Relaxed point defects in MgSb2O6 (P42/mnm)

Each is one defect in a periodic cell, named by the atoms that it adds and removes. Nearby atoms may have rearranged, and its site needn't be the most stable one. Unless it was free, the lattice is the bulk crystal's, which may come from another functional.

One interstitial Sb atom (Mg10O60Sb21, charge +4, atomic moments summing to 0.9 μB), loosely relaxed in r2SCAN:
91
Lattice="-4.6674 0 -9.2643 -4.6674 -9.3349 0 -9.3349 4.6674 0" pbc="T T T"
O -15.559 -5.96 -9.262
O -7.886 -3.157 -9.26
O -6.135 -1.375 -9.262
Mg -9.27 -0.366 -9.262
O -12.551 1.465 -9.262
Mg -9.381 2.198 -9.255
Mg -9.324 -9.331 -9.249
O -13.219 -5.643 -7.831
O -10.194 1.055 -7.785
O -10.145 -8.343 -7.66
Sb -11.509 -6.99 -7.689
O -8.537 -5.545 -7.712
O -10.277 -3.618 -7.687
Sb -6.964 -2.296 -7.703
Sb -16.46 -2.217 -7.708
Sb -11.684 -2.24 -7.657
O -13.141 -0.923 -7.669
O -14.878 0.995 -7.678
O -13.128 3.742 -7.652
O -14.94 -3.641 -7.635
O -8.428 -0.938 -7.619
Sb -11.811 2.322 -7.637
O -12.598 -3.296 -6.251
O -7.907 1.477 -6.271
O -7.889 -7.925 -6.23
O -6.158 -6.008 -6.241
O -10.819 -5.929 -6.223
Sb -9.357 -4.558 -6.21
O -7.887 -3.251 -6.234
O -10.803 -1.273 -6.211
O -6.097 -1.322 -6.213
Sb -14.058 0.016 -6.17
Sb -9.32 0.064 -6.184
O -12.579 1.362 -6.16
O -10.779 3.294 -6.243
Sb -14.025 -4.671 -6.115
Sb -4.651 0.028 -6.142
O -8.505 -5.552 -4.681
Mg -7.021 -2.274 -4.652
O -10.193 0.975 -4.655
Mg -11.661 -6.972 -4.65
Mg -7.016 -6.961 -4.644
O -13.127 -5.564 -4.619
O -14.888 -3.736 -4.611
O -10.231 -3.698 -4.644
O -5.562 -3.686 -4.642
Mg -11.712 -2.283 -4.624
O -13.207 -0.895 -4.624
O -8.497 -0.88 -4.641
O -3.768 -0.845 -4.603
O -5.506 0.985 -4.613
Mg -11.669 2.373 -4.597
Sb -9.36 -4.662 -3.162
O -6.166 -5.93 -3.057
Sb -13.999 -4.643 -3.075
Sb -4.692 -4.566 -3.101
O -6.123 -1.262 -3.059
Sb -9.383 0.012 -3.103
Sb -4.643 0.072 -3.07
O -7.903 1.361 -3.095
O -7.914 -7.844 -2.995
O -10.787 -6.032 -3.018
O -12.571 -3.261 -3.037
O -7.931 -3.29 -3.028
O -3.213 -3.263 -3.032
O -10.83 -1.336 -3.037
O -10.756 3.326 -3.031
O -5.49 -8.338 -1.576
Sb -6.849 -6.976 -1.58
O -3.878 -5.549 -1.579
O -10.276 -3.637 -1.635
O -5.604 -3.622 -1.607
Sb -2.302 -2.309 -1.553
Sb -11.794 -2.214 -1.564
Sb -7.009 -2.244 -1.622
O -8.471 -0.93 -1.605
O -3.757 -0.939 -1.64
O -10.21 0.987 -1.592
Sb -7.141 2.326 -1.618
O -8.457 3.745 -1.584
O -5.521 1.059 -1.471
O -8.553 -5.64 -1.443
O -6.147 -6.005 -0.002
Mg -4.708 -4.521 -0.015
Sb -9.445 -4.377 -0.006
O -12.529 -3.224 -0.002
O -7.906 -3.181 -0.007
O -10.827 -1.414 -0.003
O -6.223 -1.412 -0.006
Mg -9.364 0.015 -0.004
O -3.044 1.361 -0.002

O in place of one Mg atom (Mg9O61Sb20, charge +2), loosely relaxed in r2SCAN:
90
Lattice="-4.6674 0 -9.2643 -4.6674 -9.3349 0 -9.3349 4.6674 0" pbc="T T T"
O -9.349 -9.308 -9.261
O -10.24 -8.413 -7.717
Sb -11.707 -6.959 -7.732
O -13.107 -5.58 -7.672
O -8.403 -5.59 -7.684
O -14.958 -3.741 -7.675
O -10.246 -3.74 -7.678
Sb -16.36 -2.345 -7.674
Sb -11.665 -2.335 -7.721
Sb -6.971 -2.323 -7.675
O -13.089 -0.933 -7.678
O -8.375 -0.93 -7.677
O -14.93 0.919 -7.684
O -10.224 0.914 -7.673
Sb -11.629 2.294 -7.742
O -13.082 3.75 -7.716
O -10.717 -6.108 -6.251
O -12.615 1.438 -6.256
O -10.778 3.28 -6.251
O -7.942 -7.932 -6.204
Sb -9.324 -4.661 -6.19
Sb -14.016 -4.647 -6.185
O -12.6 -3.257 -6.234
O -7.911 -3.258 -6.215
O -15.422 -1.413 -6.214
O -10.735 -1.408 -6.237
O -6.049 -1.401 -6.204
Sb -14.008 -0.01 -6.189
Sb -9.314 -0.021 -6.186
Sb -4.652 -0.008 -6.174
O -7.875 1.379 -6.246
Mg -11.668 -2.327 -4.659
Mg -11.66 2.32 -4.656
Mg -6.998 -6.993 -4.613
O -13.125 -5.564 -4.648
O -8.46 -5.562 -4.626
O -14.9 -3.779 -4.621
O -10.236 -3.787 -4.647
O -5.558 -3.792 -4.632
Mg -6.996 -2.343 -4.613
O -13.104 -0.877 -4.639
O -8.429 -0.887 -4.628
O -3.757 -0.898 -4.641
O -10.199 0.893 -4.648
O -5.53 0.891 -4.629
Mg -6.995 2.329 -4.637
Sb -13.995 -4.676 -3.092
Sb -9.349 -4.652 -3.088
Sb -4.654 -4.659 -3.082
O -12.618 -3.262 -3.069
O -3.239 -3.258 -3.054
O -10.752 -1.41 -3.059
Sb -9.335 -0.009 -3.084
Sb -4.649 -0.024 -3.085
O -10.718 3.262 -3.066
O -7.881 -7.953 -3.018
O -10.777 -6.057 -3.032
O -6.045 -6.111 -3.013
O -7.929 -3.263 -3.036
O -6.065 -1.413 -3.038
O -7.939 1.429 -3.026
O -8.439 -5.581 -1.596
O -3.732 -5.587 -1.587
O -10.292 -3.742 -1.599
O -5.576 -3.739 -1.594
Sb -11.692 -2.345 -1.601
Sb -6.999 -2.336 -1.553
Sb -2.301 -2.322 -1.594
O -8.421 -0.934 -1.594
O -3.707 -0.929 -1.596
O -10.257 0.92 -1.589
O -5.557 0.914 -1.601
O -8.408 3.743 -1.567
O -5.583 -8.427 -1.545
Sb -7.038 -6.959 -1.531
Sb -6.963 2.295 -1.543
O -10.764 -6.125 -0.008
O -6.128 -6.087 0
Mg -4.657 -4.65 -0.004
Mg -9.354 -4.642 -0.005
O -12.633 -3.274 -0.004
O -7.89 -3.222 -0.004
O -3.146 -3.156 -0.004
O -10.849 -1.518 -0.005
O -6.107 -1.449 -0.005
O -1.372 -1.388 -0.001
Mg -9.337 -0.018 -0.004
Mg -4.647 -0.025 -0.003
O -7.867 1.417 -0.009
O -3.23 1.456 0

O in place of one Mg atom (Mg9O61Sb20, charge -2), loosely relaxed in r2SCAN:
90
Lattice="-4.6674 0 -9.2643 -4.6674 -9.3349 0 -9.3349 4.6674 0" pbc="T T T"
O -15.518 -1.53 -9.26
O -7.933 1.47 -9.259
O -15.428 -6.157 -9.25
Mg -14.039 -4.67 -9.235
O -16.981 -3.779 -8.784
Sb -11.649 -7.024 -7.717
O -8.405 -5.651 -7.663
O -13.057 -5.609 -7.659
O -10.245 -3.759 -7.697
Sb -11.672 -2.367 -7.72
Sb -6.986 -2.319 -7.748
O -13.116 -0.987 -7.684
O -8.441 -0.94 -7.689
O -14.932 0.89 -7.672
O -10.268 0.91 -7.687
Sb -11.688 2.311 -7.708
O -10.266 -8.365 -7.635
O -14.806 -3.711 -7.582
Sb -16.301 -2.382 -7.611
O -13.173 3.51 -7.549
O -7.927 -3.273 -6.257
Sb -4.677 -0.014 -6.252
O -10.764 -6.045 -6.21
Sb -9.328 -4.68 -6.194
O -12.537 -3.299 -6.211
O -15.412 -1.399 -6.168
O -10.756 -1.413 -6.244
O -6.144 -1.395 -6.224
Sb -13.988 -0.007 -6.191
Sb -9.341 -0.001 -6.203
O -12.517 1.295 -6.198
O -7.957 1.416 -6.219
O -10.728 3.236 -6.224
O -7.903 -7.963 -6.122
Sb -13.96 -4.714 -6.132
O -5.559 -3.756 -4.66
Mg -11.669 -2.338 -4.668
Mg -7.026 -2.335 -4.656
O -5.593 0.856 -4.663
Mg -6.989 -7.032 -4.586
O -13.102 -5.587 -4.589
O -8.431 -5.548 -4.638
O -14.876 -3.816 -4.613
O -10.205 -3.776 -4.637
O -13.134 -0.895 -4.633
O -8.471 -0.905 -4.645
O -3.813 -0.904 -4.637
O -10.229 0.879 -4.643
Mg -11.675 2.348 -4.636
Mg -6.997 2.316 -4.634
O -8.043 -7.849 -3.058
O -10.708 -6.116 -3.051
Sb -9.342 -4.686 -3.081
Sb -4.689 -4.628 -3.101
O -7.938 -3.268 -3.052
O -12.606 -3.247 -3.136
O -3.284 -3.22 -3.059
O -10.729 -1.416 -3.099
O -6.113 -1.412 -3.053
Sb -9.338 0.009 -3.094
Sb -4.697 0.007 -3.112
O -10.713 3.193 -3.053
O -6.094 -6.044 -3.036
Sb -14.004 -4.679 -3
O -7.914 1.368 -3.049
O -5.81 -8.486 -1.716
O -3.703 -5.496 -1.671
Sb -7.027 -7.014 -1.554
O -8.416 -5.568 -1.576
O -10.291 -3.744 -1.604
O -5.609 -3.73 -1.593
Sb -11.691 -2.313 -1.647
Sb -7.018 -2.339 -1.562
O -8.452 -0.96 -1.597
O -3.772 -0.919 -1.619
O -10.295 0.873 -1.601
O -5.633 0.9 -1.6
O -8.357 3.724 -1.623
Sb -2.336 -2.317 -1.549
Sb -7.022 2.336 -1.544
O -13.089 -2.997 -0.476
O -6.145 -6.094 -0.017
Mg -4.645 -4.722 -0.021
O -3.246 -3.254 -0.008
O -7.901 -3.237 -0.011
O -6.136 -1.452 -0.005
O -1.467 -1.472 -0.018
Mg -9.371 -0.031 -0.007
Mg -4.674 0.001 -0.019
O -7.877 1.389 -0.004

O in place of one Mg atom (Mg9O61Sb20, charge +1, atomic moments summing to 0.9 μB), loosely relaxed in r2SCAN:
90
Lattice="-4.6674 0 -9.2643 -4.6674 -9.3349 0 -9.3349 4.6674 0" pbc="T T T"
O -7.894 -3.27 -9.259
O -15.578 -1.585 -9.261
Mg -9.322 -0.021 -9.261
O -7.876 1.463 -9.255
O -10.788 -6.087 -9.239
Sb -11.699 -6.965 -7.68
O -13.099 -5.571 -7.701
O -8.427 -5.629 -7.67
O -14.991 -3.746 -7.676
O -10.269 -3.746 -7.678
Sb -11.682 -2.338 -7.733
Sb -6.988 -2.331 -7.736
O -13.121 -0.96 -7.687
O -8.414 -0.932 -7.67
O -14.94 0.88 -7.678
O -10.246 0.932 -7.68
Sb -11.669 2.337 -7.719
O -10.321 -8.375 -7.563
Sb -16.34 -2.312 -7.592
O -13.011 3.742 -7.631
O -7.927 -7.935 -6.177
O -10.751 -6.047 -6.215
Sb -14.012 -4.683 -6.193
Sb -9.337 -4.651 -6.183
O -12.622 -3.268 -6.248
O -7.921 -3.272 -6.241
O -15.401 -1.411 -6.158
O -10.77 -1.403 -6.247
O -6.065 -1.438 -6.223
Sb -4.633 -0.072 -6.201
Sb -13.986 0.012 -6.187
Sb -9.342 -0.007 -6.196
O -12.572 1.387 -6.22
O -7.926 1.408 -6.217
O -10.713 3.239 -6.213
O -13.062 -5.609 -4.695
Mg -11.689 -2.328 -4.693
O -8.45 -0.903 -4.653
Mg -6.978 -7.026 -4.567
O -8.446 -5.555 -4.628
O -14.847 -3.824 -4.584
O -10.239 -3.762 -4.649
O -5.56 -3.78 -4.63
Mg -7.01 -2.341 -4.644
O -13.127 -0.891 -4.626
O -3.743 -0.916 -4.613
O -10.201 0.899 -4.635
O -5.484 0.86 -4.63
Mg -11.647 2.322 -4.625
Mg -6.935 2.281 -4.636
O -10.702 -6.1 -3.058
Sb -13.886 -4.8 -3.122
Sb -9.364 -4.65 -3.11
Sb -4.663 -4.639 -3.087
O -12.597 -3.28 -3.095
O -10.738 -1.398 -3.118
Sb -9.304 0.004 -3.102
Sb -4.635 -0.042 -3.071
O -7.867 1.357 -3.055
O -7.813 -7.981 -2.954
O -6.059 -6.1 -2.984
O -7.945 -3.266 -3.048
O -3.239 -3.258 -3.034
O -6.088 -1.412 -3.044
O -10.735 3.29 -3.009
Sb -11.665 -2.297 -1.683
O -8.331 3.668 -1.676
O -3.738 -5.596 -1.614
O -8.461 -5.536 -1.577
O -5.607 -3.755 -1.595
O -10.315 -3.729 -1.61
Sb -7.011 -2.337 -1.563
O -8.453 -0.965 -1.594
O -3.747 -0.963 -1.579
O -10.256 0.884 -1.606
O -5.533 0.923 -1.596
Sb -6.959 2.296 -1.554
O -5.364 -8.32 -1.453
Sb -7.082 -6.885 -1.5
Sb -2.316 -2.351 -1.521
O -4.633 -8.688 -0.277
O -12.802 -3.192 -0.124
O -10.763 -6.124 -0.009
Mg -4.666 -4.653 -0.002
Mg -9.389 -4.629 -0.004
O -7.908 -3.228 -0.014
O -1.46 -1.47 -0.004
O -6.128 -1.449 -0.013
Mg -9.33 0.003 -0.006
O -7.85 1.408 -0.009

O in place of one Mg atom (Mg9O61Sb20, charge -1, atomic moments summing to 0.9 μB), loosely relaxed in r2SCAN:
90
Lattice="-4.6674 0 -9.2643 -4.6674 -9.3349 0 -9.3349 4.6674 0" pbc="T T T"
O -15.427 -6.146 -9.258
O -15.576 -1.587 -9.263
O -7.915 1.459 -9.258
Mg -14.024 -4.676 -9.246
O -17.027 -3.797 -8.829
Sb -7 -2.335 -7.752
Sb -11.655 -7.021 -7.706
O -8.412 -5.661 -7.664
O -13.069 -5.604 -7.667
O -10.254 -3.759 -7.691
Sb -11.676 -2.36 -7.727
O -13.12 -0.976 -7.686
O -8.432 -0.937 -7.682
O -14.946 0.874 -7.68
O -10.27 0.908 -7.686
Sb -11.671 2.321 -7.715
O -10.264 -8.358 -7.614
O -14.865 -3.721 -7.608
Sb -16.307 -2.358 -7.563
O -13.089 3.635 -7.586
O -7.93 -3.28 -6.254
O -10.767 -6.043 -6.208
Sb -9.339 -4.678 -6.188
O -12.569 -3.288 -6.228
O -10.76 -1.411 -6.25
O -6.106 -1.429 -6.238
Sb -13.986 0.008 -6.192
Sb -9.34 -0.002 -6.2
Sb -4.692 -0.013 -6.229
O -12.559 1.357 -6.215
O -7.955 1.414 -6.217
O -10.721 3.23 -6.219
O -7.908 -7.953 -6.12
Sb -13.972 -4.714 -6.144
O -15.401 -1.398 -6.145
O -5.559 -3.76 -4.654
Mg -11.675 -2.339 -4.69
Mg -7.023 -2.34 -4.656
Mg -6.988 -7.032 -4.569
O -13.105 -5.588 -4.603
O -8.436 -5.557 -4.641
O -14.876 -3.816 -4.615
O -10.212 -3.775 -4.637
O -13.124 -0.88 -4.636
O -8.461 -0.901 -4.649
O -3.81 -0.903 -4.636
O -10.232 0.881 -4.643
O -5.584 0.862 -4.646
Mg -11.676 2.346 -4.63
Mg -6.996 2.317 -4.634
O -10.707 -6.114 -3.055
Sb -9.341 -4.69 -3.091
Sb -4.691 -4.637 -3.098
O -12.601 -3.251 -3.139
O -10.724 -1.41 -3.124
O -6.112 -1.415 -3.052
Sb -9.326 0.013 -3.1
Sb -4.691 -0.004 -3.099
O -7.985 -7.899 -3.036
O -6.096 -6.042 -3.033
Sb -14 -4.697 -3.022
O -7.944 -3.27 -3.05
O -3.276 -3.242 -3.049
O -7.913 1.376 -3.049
O -10.738 3.218 -3.035
O -5.689 -8.415 -1.679
O -3.712 -5.546 -1.652
Sb -11.673 -2.315 -1.699
O -8.421 -5.577 -1.582
O -10.306 -3.749 -1.606
O -5.607 -3.738 -1.593
Sb -7.018 -2.34 -1.564
O -8.459 -0.962 -1.596
O -3.77 -0.931 -1.609
O -10.294 0.866 -1.603
O -5.619 0.906 -1.596
Sb -7.014 2.336 -1.55
O -8.346 3.73 -1.64
Sb -7.02 -7.006 -1.545
Sb -2.343 -2.333 -1.535
O -13.118 -3.036 -0.434
O -6.142 -6.096 -0.006
Mg -4.664 -4.707 -0.015
O -3.255 -3.271 -0.006
O -7.908 -3.235 -0.013
O -6.136 -1.453 -0.009
O -1.469 -1.485 -0.013
Mg -9.366 -0.025 -0.01
Mg -4.67 -0.003 -0.015
O -7.881 1.41 -0.002

O in place of one Sb atom (Mg10O61Sb19, charge +1, atomic moments summing to 3.3 μB), loosely relaxed in r2SCAN:
90
Lattice="-4.6674 0 -9.2643 -4.6674 -9.3349 0 -9.3349 4.6674 0" pbc="T T T"
O -15.467 -6.104 -9.256
O -10.8 -6.084 -9.252
O -12.566 -3.24 -9.258
O -10.79 -1.458 -9.257
Mg -13.975 4.619 -9.263
Mg -9.32 -0.02 -9.221
O -7.815 1.405 -9.215
Sb -16.326 -2.263 -7.796
O -13.224 3.503 -7.77
O -9.992 -8.206 -7.711
Sb -11.695 -6.927 -7.687
O -13.127 -5.577 -7.667
O -8.411 -5.552 -7.705
O -14.99 -3.729 -7.672
O -10.264 -3.742 -7.67
Sb -7.015 -2.391 -7.746
Sb -11.677 -2.345 -7.71
O -13.112 -0.963 -7.68
O -8.388 -0.951 -7.651
O -14.924 0.899 -7.67
O -10.222 0.933 -7.66
Sb -11.662 2.299 -7.702
O -9.264 -8.617 -6.563
O -8.108 -7.812 -6.322
O -6.098 -1.366 -6.304
O -10.752 -6.052 -6.203
Sb -9.33 -4.656 -6.18
Sb -14.056 -4.639 -6.183
O -12.615 -3.266 -6.226
O -7.917 -3.277 -6.222
O -15.462 -1.434 -6.226
O -10.754 -1.4 -6.23
Sb -14.001 -0.033 -6.183
Sb -9.316 -0.015 -6.179
O -12.56 1.336 -6.21
O -7.878 1.391 -6.236
O -10.793 3.281 -6.224
Mg -11.667 -2.343 -4.65
Mg -7.035 -6.992 -4.604
Mg -11.703 -6.941 -4.631
O -8.467 -5.576 -4.633
O -13.165 -5.544 -4.646
O -14.947 -3.766 -4.635
O -10.214 -3.773 -4.63
O -5.541 -3.778 -4.648
Mg -6.972 -2.343 -4.628
O -13.148 -0.933 -4.63
O -8.417 -0.908 -4.647
O -10.174 0.891 -4.634
Mg -11.659 2.279 -4.647
O -3.668 -0.829 -4.495
O -5.771 0.826 -4.401
Sb -14.027 -4.656 -3.086
Sb -9.332 -4.673 -3.079
Sb -4.676 -4.682 -3.082
O -12.598 -3.274 -3.069
O -3.253 -3.29 -3.051
O -10.746 -1.397 -3.071
Sb -9.31 -0.018 -3.088
O -10.788 3.285 -3.073
O -7.935 -7.944 -3.023
O -10.762 -6.052 -3.031
O -6.099 -6.074 -3.035
O -7.912 -3.285 -3.038
O -6.053 -1.441 -3.021
Sb -4.686 -0.003 -2.984
O -7.878 1.383 -3.047
O -5.584 -8.404 -1.578
O -8.427 -5.619 -1.579
O -3.757 -5.617 -1.602
O -5.588 -3.754 -1.592
O -10.251 -3.728 -1.603
Sb -11.669 -2.337 -1.601
Sb -2.33 -2.344 -1.583
O -8.402 -0.942 -1.599
O -10.226 0.946 -1.618
O -8.44 3.715 -1.617
Sb -6.997 -7.003 -1.535
Sb -7.007 -2.363 -1.543
O -3.745 -0.942 -1.533
O -5.578 0.938 -1.507
Sb -6.994 2.343 -1.546
O -10.775 -1.409 -0.062
Mg -9.368 -4.658 -0.005
Mg -4.679 -4.659 -0.012
O -3.211 -3.256 -0.035
O -12.523 -3.231 -0.036
O -1.462 -1.462 -0.014
Mg -9.317 0.005 -0.016
O -7.874 1.417 -0.006

O in place of one Sb atom (Mg10O61Sb19, charge -1, atomic moments summing to 1.7 μB), loosely relaxed in r2SCAN:
90
Lattice="-4.6674 0 -9.2643 -4.6674 -9.3349 0 -9.3349 4.6674 0" pbc="T T T"
Mg -9.354 0.016 -9.214
Mg -4.674 0.006 -9.136
O -10.319 -8.352 -7.725
Sb -11.666 -7.01 -7.733
O -13.073 -5.598 -7.676
O -8.424 -5.584 -7.716
O -14.88 -3.735 -7.71
O -10.278 -3.746 -7.691
Sb -16.343 -2.345 -7.708
Sb -11.668 -2.341 -7.715
Sb -6.985 -2.333 -7.704
O -13.05 -0.926 -7.69
O -8.453 -0.94 -7.695
O -14.907 0.906 -7.716
O -10.278 0.931 -7.664
Sb -11.682 2.352 -7.736
O -13.027 3.692 -7.733
O -7.822 -7.855 -6.234
O -10.774 -6.056 -6.217
Sb -14.018 -4.658 -6.198
Sb -9.34 -4.697 -6.208
O -12.591 -3.263 -6.222
O -7.962 -3.308 -6.24
O -6.17 -1.488 -6.234
O -15.368 -1.367 -6.241
O -10.745 -1.411 -6.222
Sb -13.991 0.023 -6.207
Sb -9.326 -0.012 -6.194
O -12.569 1.394 -6.219
O -7.957 1.419 -6.219
O -10.722 3.249 -6.221
O -4.669 0.008 -5.515
Mg -11.713 -6.969 -4.678
Mg -6.997 -6.994 -4.667
Mg -6.998 -2.346 -4.668
Mg -11.63 2.305 -4.676
O -8.456 -5.569 -4.634
O -13.136 -5.546 -4.626
O -14.885 -3.762 -4.632
O -10.234 -3.792 -4.642
O -5.541 -3.77 -4.631
Mg -11.669 -2.338 -4.639
O -13.094 -0.873 -4.64
O -8.452 -0.912 -4.636
O -3.878 -0.797 -4.621
O -5.46 0.793 -4.616
O -10.213 0.874 -4.629
O -10.731 -6.126 -3.073
O -6.073 -6.078 -3.06
Sb -9.34 -4.67 -3.105
Sb -4.66 -4.669 -3.1
Sb -14.021 -4.646 -3.076
O -7.921 -3.259 -3.058
O -3.273 -3.209 -3.062
Sb -9.321 -0.025 -3.095
O -7.878 1.369 -3.077
O -10.799 3.292 -3.068
O -7.933 -7.944 -3.029
O -12.597 -3.255 -3.048
O -10.74 -1.418 -3.046
O -6.065 -1.396 -3.025
Sb -4.659 -0.005 -2.919
O -5.597 -8.401 -1.585
Sb -6.992 -6.987 -1.558
O -8.409 -5.585 -1.626
O -3.727 -5.573 -1.611
O -10.265 -3.759 -1.614
O -5.582 -3.738 -1.611
Sb -7.005 -2.353 -1.558
Sb -11.671 -2.341 -1.556
Sb -2.306 -2.349 -1.552
O -8.41 -0.944 -1.603
O -10.234 0.925 -1.621
Sb -7.029 2.351 -1.563
O -8.439 3.731 -1.613
O -3.734 -0.946 -1.518
O -5.612 0.931 -1.539
O -10.747 -6.133 -0.047
O -6.148 -6.056 -0.036
Mg -9.324 -4.686 -0.016
Mg -4.667 -4.659 -0.013
O -12.553 -3.227 -0.027
O -7.889 -3.233 -0.014
O -3.203 -3.231 -0.01
O -10.778 -1.455 -0.012
O -6.117 -1.455 -0.014
O -1.438 -1.452 -0.024
Mg -9.324 -0.017 -0.009
O -7.865 1.403 -0.044
O -3.274 1.484 -0.04

O in place of one Sb atom (Mg10O61Sb19, charge -3), loosely relaxed in r2SCAN:
90
Lattice="-4.6674 0 -9.2643 -4.6674 -9.3349 0 -9.3349 4.6674 0" pbc="T T T"
O -12.535 -3.226 -9.262
O -10.772 -1.438 -9.256
Mg -14.012 0.013 -9.258
O -7.885 -3.187 -9.25
O -15.459 -1.437 -9.221
Mg -9.34 -9.289 -9.14
O -12.94 3.694 -7.912
O -10.35 -8.369 -7.784
Sb -11.673 2.362 -7.756
Sb -11.617 -7.042 -7.727
O -13.039 -5.6 -7.675
O -8.398 -5.544 -7.702
O -14.84 -3.736 -7.705
O -10.236 -3.698 -7.678
Sb -16.371 -2.397 -7.661
Sb -11.659 -2.325 -7.7
Sb -6.953 -2.286 -7.7
O -13.064 -0.93 -7.691
O -8.387 -0.904 -7.661
O -10.264 0.921 -7.689
O -14.865 1.003 -7.673
O -7.831 -7.888 -6.214
O -10.784 -5.987 -6.221
Sb -13.996 -4.686 -6.197
Sb -9.323 -4.682 -6.203
O -12.573 -3.254 -6.213
O -7.909 -3.244 -6.228
O -10.736 -1.386 -6.218
O -15.364 -1.336 -6.236
Sb -13.969 0.014 -6.187
Sb -9.329 0.042 -6.185
O -12.51 1.328 -6.234
O -7.999 1.475 -6.204
O -10.711 3.229 -6.208
O -6.143 -1.355 -6.082
O -4.612 -1.002 -5.945
Mg -7.024 -7.02 -4.677
Mg -11.669 2.306 -4.663
Mg -11.638 -7.01 -4.649
O -13.102 -5.549 -4.621
O -8.434 -5.518 -4.624
O -14.845 -3.76 -4.631
O -5.536 -3.761 -4.624
O -10.195 -3.739 -4.643
Mg -7.035 -2.352 -4.582
Mg -11.659 -2.326 -4.624
O -4.075 -1.235 -4.616
O -13.092 -0.879 -4.617
O -8.485 -0.895 -4.622
O -10.241 0.883 -4.614
O -5.613 1.002 -4.504
Sb -4.768 0.086 -3.168
O -7.878 -7.957 -3.063
O -6.068 -6.067 -3.064
Sb -13.989 -4.659 -3.07
Sb -9.353 -4.654 -3.084
Sb -4.667 -4.667 -3.078
Sb -9.344 0.018 -3.066
O -10.782 3.287 -3.072
O -10.801 -5.996 -3.032
O -7.934 -3.263 -3.019
O -3.233 -3.289 -3.038
O -12.565 -3.25 -3.029
O -10.751 -1.393 -3.027
O -6.159 -1.391 -3.01
O -7.981 1.44 -3.031
O -3.798 -0.922 -1.665
O -5.572 -8.394 -1.593
Sb -7.004 -7.006 -1.571
O -8.406 -5.582 -1.641
O -3.738 -5.576 -1.587
O -10.23 -3.708 -1.578
O -5.573 -3.711 -1.598
Sb -2.366 -2.295 -1.564
O -8.46 -0.945 -1.575
O -10.286 0.945 -1.581
O -5.611 0.933 -1.585
Sb -7.003 2.339 -1.553
O -8.434 3.736 -1.586
Sb -11.658 -2.319 -1.522
Sb -7.007 -2.319 -1.539
O -10.672 -6.175 -0.062
O -6.17 -6.025 -0.066
O -7.828 1.355 -0.053
O -3.297 1.508 -0.061
Mg -9.295 -4.703 -0.008
Mg -4.671 -4.654 -0.002
O -12.551 -3.205 -0.029
O -1.467 -1.411 -0.024
Mg -4.667 0.032 -0.034

O in place of one Sb atom (Mg10O61Sb19, charge -5), loosely relaxed in r2SCAN:
90
Lattice="-4.6674 0 -9.2643 -4.6674 -9.3349 0 -9.3349 4.6674 0" pbc="T T T"
O -7.903 -3.205 -9.253
O -15.46 -1.446 -9.253
Mg -4.696 0.024 -9.124
O -13.005 3.638 -7.956
O -10.336 -8.303 -7.84
Sb -11.642 -7.027 -7.742
O -13.024 -5.568 -7.694
O -8.449 -5.56 -7.739
O -14.861 -3.739 -7.709
O -10.3 -3.729 -7.7
Sb -16.378 -2.361 -7.684
Sb -11.681 -2.325 -7.725
Sb -6.988 -2.286 -7.691
O -13.083 -0.945 -7.704
O -8.505 -0.924 -7.723
O -14.915 0.916 -7.726
O -10.302 0.923 -7.689
Sb -11.707 2.375 -7.727
O -7.842 -7.836 -6.234
O -10.808 -6.01 -6.216
Sb -13.999 -4.681 -6.201
Sb -9.356 -4.701 -6.21
O -12.596 -3.251 -6.221
O -8.002 -3.311 -6.236
O -6.222 -1.457 -6.236
O -10.761 -1.4 -6.224
O -15.368 -1.338 -6.228
Sb -14.004 0.04 -6.207
Sb -9.336 0.02 -6.212
O -12.509 1.291 -6.231
O -8 1.459 -6.226
O -10.598 3.165 -6.242
O -3.747 -0.854 -5.554
Mg -7.049 -7.036 -4.678
Mg -6.992 -2.276 -4.686
Mg -11.648 2.328 -4.681
O -8.476 -5.552 -4.625
O -13.09 -5.54 -4.627
O -14.873 -3.786 -4.626
O -10.255 -3.77 -4.641
O -5.534 -3.742 -4.622
Mg -11.68 -2.325 -4.64
O -13.111 -0.887 -4.634
O -8.506 -0.886 -4.622
O -10.25 0.883 -4.639
Mg -6.982 2.302 -4.643
O -5.655 0.982 -4.454
O -3.594 -1.015 -4.144
O -6.074 -6.059 -3.075
Sb -13.993 -4.674 -3.065
Sb -9.363 -4.654 -3.1
Sb -4.668 -4.668 -3.099
O -7.948 -3.254 -3.078
Sb -9.369 0.03 -3.078
Sb -4.77 0.105 -3.112
O -7.927 -7.87 -3.026
O -10.798 -6.011 -3.021
O -3.21 -3.332 -3.027
O -12.591 -3.245 -3.048
O -10.772 -1.395 -3.046
O -6.135 -1.408 -3.031
O -8.003 1.453 -3.02
O -10.657 3.193 -3.025
O -5.591 -8.394 -1.606
Sb -7.008 -6.981 -1.568
O -3.762 -5.593 -1.591
O -8.406 -5.54 -1.632
O -10.248 -3.705 -1.595
O -5.588 -3.722 -1.615
Sb -7.025 -2.331 -1.583
Sb -2.379 -2.292 -1.557
O -8.469 -0.949 -1.605
O -3.786 -0.904 -1.579
O -10.307 0.914 -1.574
O -8.401 3.773 -1.578
Sb -11.678 -2.324 -1.545
O -5.633 0.934 -1.547
Sb -7.016 2.343 -1.535
O -6.185 -5.998 -0.08
O -7.83 1.337 -0.054
O -3.32 1.531 -0.064
O -10.681 -6.17 -0.05
Mg -9.321 -4.694 -0.014
Mg -4.687 -4.64 -0.016
O -12.554 -3.214 -0.041
O -7.899 -3.221 -0.029
O -6.139 -1.444 -0.025
O -1.482 -1.426 -0.041
Mg -9.344 0.004 -0.01
Mg -4.698 0.036 -0.019
